Relaxed structures: InTc on amorphous Al2O3

The learned potential PET-MAD made the oxide and the electrode by melting and quenching. DFT then relaxed the atoms toward forces of 0.1 eV/Å.

A periodic stack of oxide and electrode (Al58In30O87Tc30), relaxed in r2SCAN:
205
Lattice="10.5 0 0 0 10.5 0 0 0 27.358" pbc="T T T"
Al 9.701 3.662 0.305
O 6.675 6.274 0.509
Al 10.277 6.723 0.6
O 1.537 6.649 0.691
O 1.002 3.554 0.999
O 4.121 2.038 1.107
O 8.855 2.251 1.08
O 3.74 4.888 1.052
O 6.277 3.701 1.167
O 2.088 9.801 1.227
O 9.595 5.251 1.252
Al 4.638 0.251 1.428
O 6.41 0.585 1.414
Al 9.683 0.69 1.494
Al 7.123 2.174 1.518
Al 1.592 8.228 1.653
Al 7.013 9.402 1.663
Al 4.63 3.544 1.849
O 10.333 8.103 1.769
O 5.218 8.978 1.82
Al 2.577 5.856 1.933
O 0.588 1.292 2.305
Al 6.67 6.361 2.298
O 8.667 10.024 2.362
O 2.821 7.511 2.639
O 7.503 7.885 2.585
Al 1.089 3.195 2.742
Al 2.067 0.609 3.037
Al 9.283 5.1 2.998
O 3.843 0.288 3.06
O 7.553 5.057 3.12
Al 4.445 8.049 3.123
Al 9.135 8.326 3.131
O 5.163 6.431 3.191
O 7.167 2.344 3.264
O 1.836 4.976 3.262
O 5.011 3.821 3.542
O 2.341 2.328 3.602
O 10.051 3.635 3.573
O 9.595 6.608 3.724
Al 6.794 3.876 4.224
O 1.428 10.121 4.413
Al 4.625 0.179 4.688
Al 7.578 1.45 4.721
Al 4.528 5.139 4.665
O 4.582 8.891 4.667
O 9.287 1.035 4.879
O 9.528 8.712 4.877
O 6.2 0.598 5.147
Al 9.771 2.778 5.149
Al 2.004 5.495 5.08
O 3.476 6.519 5.161
Al 10.331 10.204 5.282
Al 2.469 2.557 5.366
O 8.03 3.12 5.409
O 3.156 4.159 5.503
O 6.069 4.969 5.51
Al 9.71 6.959 5.466
O 3.336 0.989 5.714
O 0.813 2.743 5.872
O 0.69 6.2 5.875
Al 4.159 7.87 6.096
Al 2.227 10.135 6.157
O 8.371 6.47 6.454
Al 6.71 6.019 6.788
O 0.623 10.368 6.833
O 5.568 7.334 6.949
O 3.032 8.854 6.895
In 0.909 0.763 8.889
In 8.673 6.53 8.87
In 6.346 8.479 8.854
In 3.283 2.769 9.127
In 1.825 5.59 9.29
In 6.226 4.797 9.435
In 4.978 0.335 9.726
In 0.21 3.265 10.524
In 7.755 1.541 10.618
Tc 10.205 5.889 10.927
In 10.237 8.637 10.889
Tc 5.361 2.733 11.022
Tc 3.849 4.904 10.986
Tc 10.24 0.738 11.307
In 4.771 7.69 11.276
In 2.325 10.359 11.661
Tc 1.942 6.88 11.922
In 7.605 7.042 11.913
Tc 6.106 4.72 12.434
Tc 4.725 0.6 12.694
In 8.886 4.089 12.766
In 3.274 2.953 12.926
Tc 1.195 4.669 12.927
Tc 8.865 0.849 13.188
Tc 10.115 6.808 13.236
Tc 6.357 9.503 13.233
Tc 6.615 2.349 13.271
Tc 3.903 5.776 13.293
Tc 0.594 2.13 13.635
Tc 3.442 8.596 13.635
Tc 0.785 9.095 13.671
Tc 8.676 8.86 13.964
Tc 5.879 7.323 14.343
Tc 2.453 0.712 14.474
Tc 1.816 6.69 14.491
Tc 4.852 1.814 15.019
In 8.097 6.04 15.089
Tc 4.821 9.921 15.244
Tc 7.247 0.43 15.349
In 5.515 4.52 15.261
Tc 0.103 4.856 15.3
Tc 10.132 10.496 15.331
In 8.811 2.741 15.43
Tc 2.704 4.488 15.395
Tc 3.949 7.103 15.793
Tc 10.315 7.54 15.92
Tc 2.166 9.062 15.897
Tc 8.346 8.79 16.424
In 1.039 2.35 16.468
In 3.412 0.814 17.342
In 6.459 2.359 17.271
In 6.321 7.107 17.344
In 1.787 6.21 17.531
In 6.178 9.947 17.835
In 8.933 0.794 17.855
In 9.255 5.445 17.916
In 3.321 3.593 18.063
In 0.346 9.2 18.12
In 3.646 8.498 18.267
In 5.883 4.686 18.66
O 2.293 3.997 20.137
Al 2.421 5.759 20.26
Al 8.532 4.541 20.602
O 6.778 5.043 20.711
O 3.554 8.909 20.66
O 9.325 8.481 20.788
O 6.672 10.246 20.754
O 8.001 2.719 20.916
O 6.183 7.778 20.93
O 10.215 3.802 21.123
Al 7.692 8.765 21.145
Al 5.174 9.28 21.116
O 1.4 7.046 21.195
Al 1.462 3.174 21.418
O 3.84 5.943 21.392
Al 5.624 6.144 21.391
Al 6.975 1.384 21.477
O 0.503 1.503 21.458
Al 10.202 7.348 21.735
Al 9.451 2.231 21.878
O 9.241 5.868 21.852
Al 2.613 8.168 21.945
O 5.512 1.742 22.272
O 8.425 0.822 22.478
O 2.612 2.058 22.48
Al 1.444 0.75 22.703
O 1.565 4.636 22.733
O 1.696 9.497 22.711
Al 10.262 4.735 22.846
O 5.081 9.284 22.876
O 7.648 8.688 22.956
Al 4.184 2.331 23.169
O 5.92 6.201 23.194
Al 3.041 5.461 23.333
O 9.766 3.108 23.405
O 3.117 7.335 23.44
O 4.328 4.083 23.496
O 10.383 7.677 23.575
Al 6.263 7.871 23.768
Al 8.203 10.174 23.762
Al 5.885 4.663 24.134
O 7.171 3.468 24.242
Al 0.719 9.162 24.245
O 0.612 0.514 24.275
Al 5.084 10.215 24.365
O 9.555 5.305 24.47
O 6.747 0.236 24.595
O 4.222 1.251 24.657
Al 9.143 6.975 24.787
Al 8.998 3.609 24.932
O 9.309 9.436 24.929
Al 7.029 1.899 25.14
O 5.152 8.542 25.142
O 2.884 5.754 25.18
O 7.349 7.242 25.155
O 8.739 1.726 25.337
Al 3.373 7.544 25.256
O 2.057 8.889 25.602
Al 10.371 1.187 25.78
O 5.556 4.916 25.864
O 0.089 3.107 26.115
O 3.294 3.359 26.327
Al 4.361 1.867 26.528
O 6.063 2.22 26.495
Al 3.881 5.181 26.535
O 9.668 7.454 26.502
O 1.585 1.175 26.587
O 8.351 4.18 26.585
Al 6.112 7.568 26.612
Al 8.9 9.105 26.614
O 4.314 7.02 26.764
Al 1.711 2.905 26.87
Al 2.407 10.158 26.874
O 4.109 0.081 27.002
Al 6.762 4.638 27.117
O 9.835 0.001 27.203
O 7.289 8.884 27.296

A periodic stack of oxide and electrode (Al58In30O87Tc30), relaxed in r2SCAN:
205
Lattice="10.5 0 0 0 10.5 0 0 0 28.1167" pbc="T T T"
O 6.15 4.267 0.236
O 8.952 5.218 0.294
Al 2.787 6.55 0.304
Al 0.238 1.187 0.415
O 6.357 6.761 0.434
Al 5.701 2.567 0.496
O 3.928 2.101 0.63
O 2.89 4.848 0.659
Al 3.478 0.355 0.822
O 1.646 0.059 0.855
Al 2.616 3.245 1.014
O 0.969 6.78 0.999
Al 1.066 8.632 1.099
Al 7.368 5.473 1.171
Al 5.575 8.288 1.202
O 9.709 8.948 1.282
Al 10.073 5.92 1.488
O 3.995 7.326 1.591
O 4.864 10.092 1.653
O 10.054 1.814 1.909
O 6.123 2.108 2.135
O 8.655 6.761 2.231
O 7.969 10.399 2.516
Al 6.222 0.373 2.696
O 2.168 2.934 2.716
O 0.146 4.772 2.67
O 6.542 8.281 2.662
O 1.85 8.525 2.739
Al 8.395 8.627 2.722
O 7.277 4.765 2.77
Al 0.391 3.047 2.908
Al 3.17 7.249 3.193
Al 9.114 1.063 3.366
Al 6.527 3.336 3.529
O 2.579 5.646 3.718
Al 8.001 6.145 3.859
O 7.708 2.034 4.017
O 4.768 3.616 4.101
Al 2.931 3.794 4.181
Al 0.999 9.047 4.18
O 10.098 10.133 4.181
O 10.205 2.25 4.281
Al 0.753 5.614 4.306
O 5.791 10.238 4.263
O 8.369 7.964 4.406
Al 5.936 8.3 4.405
O 6.326 6.488 4.629
O 4.096 8.012 4.554
O 9.426 5.518 4.76
O 0.885 7.384 4.88
O 1.301 4.07 5.109
O 6.971 3.953 5.329
O 2.079 9.902 5.27
O 3.261 2.393 5.614
Al 7.813 2.357 5.826
Al 0.255 2.812 5.851
Al 4.92 3.073 5.858
Al 5.911 0.027 6.014
Al 6.347 5.45 6.046
Al 3.309 8.804 5.983
Al 9.967 10.496 6.037
O 6.555 8.817 6.127
O 8.432 0.733 6.207
Al 8.162 8.052 6.212
O 6.072 1.786 6.309
Al 2.595 0.885 6.355
O 0.752 1.221 6.467
Al 9.238 5.213 6.516
O 4.21 10.232 6.524
O 9.234 3.42 6.565
O 9.824 8.773 6.626
Al 0.703 7.516 6.722
O 7.797 6.287 6.78
O 5.028 4.59 6.857
O 0.075 6.01 7.222
O 2.333 7.981 7.182
In 5.07 3.993 8.997
In 3.254 0.787 9.082
In 1.846 3.355 9.123
In 7.816 9.345 9.338
In 2.038 8.701 9.581
In 10.097 0.692 10.081
In 7.875 3.461 10.291
In 0.21 5.805 10.415
In 7.987 6.627 10.524
Tc 10.103 8.52 10.798
In 3.177 5.243 11.04
In 6.17 0.355 11.121
Tc 4.31 2.454 11.071
Tc 10.493 3.139 11.188
In 4.777 7.756 11.152
Tc 5.928 5.053 11.543
Tc 3.36 10.12 11.658
Tc 2.037 2.032 11.934
Tc 1.674 7.575 12.253
Tc 8.491 9.61 12.43
Tc 0.803 10.038 12.392
Tc 8.673 1.66 12.483
Tc 6.48 2.814 12.725
Tc 8.777 4.668 12.815
Tc 1.071 5.03 13.024
Tc 6.933 6.92 13.048
Tc 9.685 7.087 13.109
Tc 4 3.596 13.251
Tc 4.444 1.087 13.411
Tc 5.743 9.046 13.501
Tc 0.096 2.58 13.687
Tc 3.228 9.008 13.835
In 3.692 6.287 13.852
Tc 6.897 0.609 14.163
Tc 6.08 4.861 14.194
Tc 9.616 0.373 14.598
Tc 0.555 8.619 14.607
In 1.953 0.732 14.734
Tc 8.201 8.622 14.748
In 8.104 3.127 15.108
Tc 10.348 4.909 15.052
Tc 8.107 6.154 15.174
In 2.301 3.63 15.384
Tc 5.553 7.626 15.479
In 5.112 2.628 15.798
In 4.868 10.202 16.169
In 2.71 7.746 16.34
Tc 7.915 0.576 16.406
Tc 10.19 7.214 16.398
In 10.3 2.416 17.037
In 5.777 5.386 17.041
In 10.363 9.83 17.236
In 7.497 8.29 17.387
In 1.445 5.312 17.51
In 2.589 0.667 17.812
In 8.815 5.115 17.787
In 7.327 2.515 18.263
In 0.086 7.398 19.112
In 2.025 3.194 19.199
In 4.923 3.605 19.472
O 0.575 3.001 20.832
O 3.409 9.189 20.929
O 6.361 7.567 21.23
O 0.54 10.49 21.535
Al 10.321 1.649 21.62
O 5.75 4.156 21.592
O 1.674 5.551 21.56
Al 4.734 8.361 21.663
Al 0.466 6.896 21.804
Al 5.864 5.882 21.898
Al 2.057 9.655 21.87
O 8.822 0.864 22.044
O 9.436 7.977 22.019
O 4.258 6.588 22.1
Al 0.626 4.107 22.298
Al 7.707 7.752 22.406
Al 9.472 9.77 22.523
O 1.57 8.097 22.643
Al 3.076 5.311 22.692
O 6.577 1.529 22.818
O 5.183 9.55 22.916
O 9.945 2.805 23.036
Al 5.647 3.021 23.128
O 2.168 3.733 23.09
O 10.335 5.606 23.11
O 7.091 6.26 23.195
O 7.82 9.257 23.268
O 2.437 0.1 23.391
Al 8.245 2.129 23.386
Al 6.692 0.005 23.768
O 4.452 4.343 23.782
O 4.321 1.775 23.951
O 7.225 3.595 23.956
O 10.284 10.028 24.113
Al 4.136 10.401 24.063
Al 2.17 7.732 24.244
Al 3.093 2.938 24.329
O 2.833 6.15 24.316
Al 1.18 0.515 24.572
Al 7.223 5.205 24.605
Al 10.364 5.898 24.82
O 8.024 1.037 24.867
O 3.277 8.867 25.025
O 1.591 2.1 25.142
O 0.604 7.49 25.103
O 5.62 10.303 25.22
Al 4.031 5.317 25.361
O 8.705 5.635 25.473
Al 10.286 9 25.573
O 5.868 5.42 25.741
O 3.152 3.843 25.921
O 0.466 4.781 26.132
O 1.173 10.072 26.125
Al 1.514 3.371 26.395
Al 8.149 1.557 26.538
O 9.054 8.555 26.621
Al 2.702 9.319 26.614
O 8.968 3.004 26.706
Al 9.294 4.623 26.811
Al 5.736 10.409 26.943
O 3.922 6.307 26.965
O 3.981 10.305 27.311
O 6.475 1.507 27.36
Al 5.497 5.69 27.455
O 9.25 0.569 27.652
O 2.255 8.245 27.865
O 1.267 2.626 28.01
O 6.724 9.347 28.028
Al 8.587 9.419 28.012

A periodic stack of oxide and electrode (Al58In30O87Tc30), relaxed in r2SCAN:
205
Lattice="10.5 0 0 0 10.5 0 0 0 28.0401" pbc="T T T"
O 4.211 3.079 0.026
O 9.825 8.065 0.142
O 5.588 0.598 0.177
O 3.56 6.021 0.18
O 6.37 4.768 0.275
Al 5.446 9.407 0.41
O 0.029 2.35 0.644
Al 4.692 4.714 0.553
O 7.157 8.884 0.782
Al 0.167 4.124 0.851
Al 5.316 2.008 1.062
Al 2.006 5.973 1.062
O 0.112 10.256 1.183
O 3.99 9.175 1.329
Al 7.494 4.277 1.493
O 6.98 2.518 1.724
O 1.754 4.334 1.722
O 9.243 4.638 1.771
O 1.232 7.264 1.942
Al 10.399 8.533 1.907
Al 0.377 1.263 2.058
O 4.361 4.725 2.322
O 4.307 2.124 2.529
O 5.685 7.608 2.623
O 8.849 7.661 2.607
Al 7.263 8.455 2.578
O 1.888 1.717 2.815
Al 2.933 3.484 2.779
O 7.157 5.378 2.826
Al 7.67 1.374 2.906
Al 4.151 8.503 2.899
O 9.449 1.363 3.074
Al 5.481 5.887 3.107
O 7.098 10.186 3.161
Al 8.886 5.941 3.337
Al 3.383 0.976 3.488
O 3.265 7.156 3.581
O 0.525 8.871 3.723
Al 1.465 7.262 3.769
O 3.952 9.891 4.03
O 0.037 6.12 4.107
O 2.435 4.058 4.428
O 7.508 1.976 4.543
O 5.314 5.954 4.809
O 7.142 8.163 4.822
Al 9.451 1.51 4.886
Al 7.183 9.886 4.987
O 3.427 1.719 5.072
O 9.982 3.176 5.082
O 8.23 5.609 5.122
Al 10.345 9.475 5.288
O 8.808 10.389 5.357
O 0.589 0.637 5.478
Al 3.683 6.688 5.523
Al 0.992 3.946 5.579
Al 6.768 6.618 5.595
O 1.875 6.936 5.553
Al 3.52 3.449 5.827
Al 0.175 6.63 5.907
Al 4.346 9.831 5.904
O 5.962 0.288 5.951
Al 6.587 2.126 6.064
Al 8.858 4.227 6.086
O 4.482 8.133 6.12
Al 2.099 1.197 6.189
O 5.207 3.183 6.424
O 10.07 8.16 6.375
O 10.45 5.033 6.617
O 3.681 5.149 6.556
O 1.945 2.901 6.672
O 7.865 3.047 6.857
O 3.034 10.439 6.934
O 6.473 5.991 7.214
Al 5.212 4.754 7.419
In 10.165 9.071 9.139
In 2.506 9.756 9.093
In 6.689 6.845 9.305
In 1.306 4.821 9.588
In 4.596 4.54 10.063
In 6.328 1.113 10.621
In 8.814 5.569 10.589
In 5.142 8.429 11.043
In 1.61 2.306 11.126
Tc 3.62 0.29 11.341
In 8.13 8.874 11.332
In 8.7 2.557 11.393
In 0.472 7.415 11.608
In 2.84 5.763 12.062
In 0.309 10.411 12.098
In 6.289 5.441 12.304
Tc 0.04 4.502 12.367
In 4.576 2.687 12.495
Tc 2.82 8.854 12.53
Tc 5.409 10.433 13.147
Tc 8.073 0.476 13.416
Tc 8.789 6.324 13.413
Tc 2.075 3.494 13.633
Tc 10.343 2.264 13.687
Tc 2.429 0.93 13.786
Tc 7.844 3.6 13.868
Tc 6.877 8.488 13.94
Tc 9.483 8.693 13.853
Tc 0.934 6.364 14.195
In 4.332 6.988 14.251
Tc 1.679 8.702 14.594
Tc 5.256 4.189 14.672
Tc 6.288 1.671 14.858
Tc 9.942 4.529 14.964
Tc 0.096 0.124 15.055
Tc 4.186 9.671 15.137
Tc 7.044 5.769 15.238
Tc 3.768 1.974 15.409
Tc 8.814 2.051 15.618
In 2.774 4.748 15.779
Tc 8.002 10.072 15.761
In 9.183 7.476 16.217
Tc 5.968 8.328 16.179
In 1.026 2.591 16.452
Tc 2.519 7.416 16.56
Tc 2.175 10.464 16.576
Tc 5.391 0.496 16.868
Tc 4.802 6.125 17.006
Tc 0.695 5.894 17.18
In 5.703 3.484 17.308
In 8.821 4.122 17.546
Tc 7.029 6.238 17.62
In 10.021 0.251 17.784
In 7.595 1.448 18.327
In 4.081 8.867 18.296
In 0.91 8.441 18.383
In 3.332 1.821 18.486
In 7.266 9.041 18.51
In 2.754 4.925 18.806
In 9.536 6.334 19.453
O 3.355 8.448 20.765
O 4.948 0.561 20.997
O 1.866 5.725 21.104
O 8.591 3.877 21.207
Al 2.186 7.381 21.509
O 0.607 8.246 21.582
Al 3.8 9.933 21.586
O 2.176 0.308 21.696
O 0.563 3.011 21.702
O 5.716 3.456 21.673
Al 7.176 4.522 21.824
Al 8.511 7.386 21.781
O 9.934 0.717 21.904
Al 5.898 1.655 21.9
O 7.03 6.333 21.862
Al 0.643 9.94 21.972
Al 9.339 2.557 22.062
Al 1.514 4.421 22.145
O 8.023 9.014 22.072
O 7.624 1.546 22.184
O 2.944 3.257 22.186
Al 1.811 1.9 22.323
Al 8.425 0.051 22.641
Al 4.376 4.101 22.631
O 4.399 5.824 22.66
Al 5.956 6.251 23.268
O 2.198 7.44 23.343
O 4.159 9.453 23.277
O 9.334 7.031 23.412
O 5.22 1.458 23.555
O 6.889 4.682 23.679
Al 0.472 7.816 23.704
O 0.478 9.575 23.714
O 9.452 3.177 23.846
O 1.271 1.631 23.998
O 1.416 4.574 23.954
Al 3.65 7.936 24.23
O 8.762 0.314 24.392
O 5.556 7.498 24.421
O 4.34 3.958 24.485
Al 4.568 0.073 24.651
Al 0.05 0.44 24.795
Al 8.086 3.857 24.752
Al 5.323 2.565 24.919
Al 0.592 3.09 24.853
Al 2.834 4.801 25.054
Al 8.989 6.731 25.162
O 6.236 10.138 25.39
O 7.046 2.478 25.455
O 3.347 6.469 25.505
O 0.163 7.248 25.476
O 3.41 9.31 25.569
Al 7.67 0.754 25.706
O 8.681 5.147 25.722
Al 6.293 8.396 25.714
O 4.199 1.499 25.773
O 10.287 1.938 25.996
O 2.122 3.525 26.113
O 7.967 7.99 26.082
O 0.48 10.026 26.29
Al 2.146 9.777 26.772
Al 3.073 2.232 26.92
Al 3.644 7.338 27.025
O 5.221 8.158 27.119
O 8.583 0.194 27.158
Al 0.503 7.244 27.18
O 2.071 8.084 27.419
O 2.155 0.881 27.524
Al 10.454 0.885 27.466
Al 8.446 8.961 27.599
O 0.708 5.604 27.892

A periodic stack of oxide and electrode (Al58In30O87Tc30), relaxed in r2SCAN:
205
Lattice="10.5 0 0 0 10.5 0 0 0 28.7723" pbc="T T T"
O 7.693 9.745 0.14
O 5.623 7.541 0.238
Al 3.613 1.313 0.313
O 4.486 2.857 0.273
Al 9.177 5.237 0.401
Al 2.025 5.473 0.42
Al 9.612 9.56 0.549
O 5.002 0.048 0.566
O 8.642 3.495 0.62
Al 4.466 8.851 0.632
O 1.003 9.48 0.727
Al 6.145 3.246 0.808
O 9.725 0.793 0.869
O 0.35 5.075 0.864
O 2.312 7.147 0.902
O 8.116 6.318 1.097
Al 6.645 0.162 1.152
Al 1.089 0.764 1.446
Al 6.481 6.453 1.442
O 6.972 1.849 1.498
O 5.658 4.82 1.611
Al 8.962 2.103 1.774
O 2.492 4.538 1.933
O 2.939 1.226 2.046
O 9.287 8.719 2.073
O 0.289 2.476 2.312
O 3.919 8.902 2.305
Al 0.783 4.177 2.425
Al 4.11 4.723 2.602
Al 2.77 7.555 2.565
O 6.696 9.851 2.769
O 0.679 0.058 3.114
O 4.019 6.393 3.138
O 6.647 7.227 3.062
Al 7.893 8.52 3.152
Al 0.039 8.934 3.334
O 8.636 1.734 3.501
Al 3.501 1.912 3.563
O 1.374 7.763 3.619
Al 5.003 9.679 3.583
O 4.338 3.503 3.809
O 10.434 4.7 3.796
O 4.983 0.91 3.881
Al 0.239 1.566 3.979
Al 6.937 1.29 4.205
Al 5.316 6.955 4.271
O 1.958 2.383 4.412
O 9.126 8.528 4.452
O 4.885 8.504 4.8
O 6.564 2.714 5.198
O 5.717 5.542 5.2
O 2.141 5.559 5.337
O 7.352 0.113 5.388
Al 1.453 7.162 5.406
O 10.349 0.704 5.472
Al 10.152 4.945 5.484
Al 2.2 3.813 5.619
Al 5.178 3.828 5.586
O 8.497 4.607 5.997
O 10.317 6.662 5.972
O 1.609 8.738 6.131
Al 9.064 7.927 6.158
Al 8.766 0.37 6.266
O 0.556 3.608 6.349
O 3.698 3.469 6.443
Al 7.056 5.636 6.424
Al 7.638 3.155 6.553
O 7.561 7.235 6.561
Al 0.697 10.078 6.666
O 9.511 9.428 7.027
O 8.789 1.961 7.162
O 6.342 4.185 7.208
Al 0.088 2.383 7.595
O 1.095 0.918 7.718
In 3.481 0.502 8.281
In 3.716 3.72 9.005
In 0.482 3.587 9.969
In 7.04 6.539 10.736
In 5.631 2.694 11.037
In 2.468 1.3 11.098
In 3.435 8.917 11.051
In 3.998 5.927 11.202
In 9.844 1.226 11.61
In 8.782 4.39 12.034
In 9.059 8.517 12.112
In 6.055 10.482 12.078
In 1.054 6.525 12.191
Tc 1.254 3.681 12.622
Tc 1.144 9.408 12.626
Tc 5.684 7.876 12.844
Tc 5.857 4.594 12.972
Tc 7.268 2.109 13.426
Tc 3.703 2.476 13.351
Tc 7.668 6.62 13.63
Tc 1.406 1.305 13.688
Tc 3.179 7.655 13.66
Tc 3.513 10.215 13.717
Tc 3.277 4.907 13.755
Tc 9.609 2.708 14.138
Tc 9.517 0.009 14.176
Tc 10.328 5.242 14.435
Tc 7.362 9.254 14.48
Tc 10.348 7.761 14.601
Tc 5.495 0.537 14.815
Tc 7.665 4.385 14.829
Tc 5.42 3.114 15.025
Tc 1.541 3.705 15.248
In 5.302 6.254 15.222
Tc 1.399 9.515 15.26
Tc 2.154 6.452 15.485
Tc 7.909 1.445 15.902
Tc 8.277 7.089 15.949
In 3.051 1.407 16.015
Tc 0.141 1.274 16.097
In 4.009 8.798 16.2
Tc 9.084 9.504 16.391
Tc 3.761 4.261 16.71
In 9.604 3.738 16.817
Tc 6.658 9.728 16.981
Tc 6.544 4.482 17.09
In 0.398 7.812 17.5
In 5.574 1.81 17.573
Tc 1.133 0.029 17.908
In 6.167 7.137 17.95
In 1.724 2.843 18.165
In 2.491 6.113 18.25
In 8.845 5.914 18.44
In 8.958 0.573 18.592
In 3.72 10.421 18.811
In 7.792 3.057 19.117
In 4.82 4.615 19.43
In 6.669 9.4 19.932
In 4.12 7.87 20.105
O 9.337 5.903 20.615
In 0.909 10.47 20.551
O 0.36 2.942 21.542
Al 10.011 4.51 21.49
Al 10.034 7.066 21.741
O 0.519 8.503 21.81
O 9.576 0.409 21.896
O 2.225 1.029 22.24
Al 4.715 5.009 22.221
O 0.577 5.663 22.35
O 6.427 5.81 22.298
Al 9.498 2.077 22.399
O 8.602 3.71 22.363
O 3.027 4.202 22.414
Al 1.939 2.776 22.454
O 8.652 7.869 22.653
Al 9.139 9.615 23.031
O 3.862 6.41 23.109
Al 7.264 4.519 23.21
Al 2.197 5.582 23.336
Al 7.154 7.107 23.268
O 2.912 9.114 23.26
Al 1.249 8.599 23.401
Al 3.289 0.357 23.493
O 5.765 3.666 23.537
O 5.963 8.234 23.91
O 7.755 10.265 23.899
O 1.258 3.301 23.99
Al 4.165 7.951 23.987
O 3.593 1.986 24.144
O 9.453 1.946 24.151
O 1.523 7.076 24.175
O 0.004 9.514 24.25
O 7.748 5.777 24.422
O 4.459 10.128 24.73
Al 5.204 2.508 24.774
Al 6.25 9.905 24.777
Al 8.262 1.133 25.243
O 6.449 1.338 25.228
Al 2.608 3.228 25.236
Al 10.376 3.083 25.26
O 2.462 5.127 25.256
O 10.184 4.871 25.437
Al 0.788 6.262 25.596
O 9.888 7.373 25.652
O 3.974 7.743 25.777
O 4.261 3.308 26.045
Al 8.676 6.112 25.959
Al 10.182 9.116 26.063
O 1.318 2.324 26.174
O 8.671 10.162 26.211
O 8.878 2.486 26.387
Al 4.131 9.638 26.525
Al 3.274 6.16 26.563
O 5.958 9.249 26.623
O 7.478 7.331 26.722
O 1.259 9.742 26.717
O 5.031 5.774 26.926
O 3.576 0.719 27.132
Al 1.804 0.91 27.095
O 1.642 6.894 27.11
Al 5.762 7.351 27.075
Al 7.897 8.992 27.338
O 8.76 5.123 27.461
Al 8.186 3.471 27.61
Al 4.663 4.063 27.578
O 9.669 8.614 27.828
O 6.463 3.612 27.863
O 3.044 4.879 27.927
O 3.444 8.796 28.007
Al 1.672 8.431 28.204
O 1.815 1.453 28.732
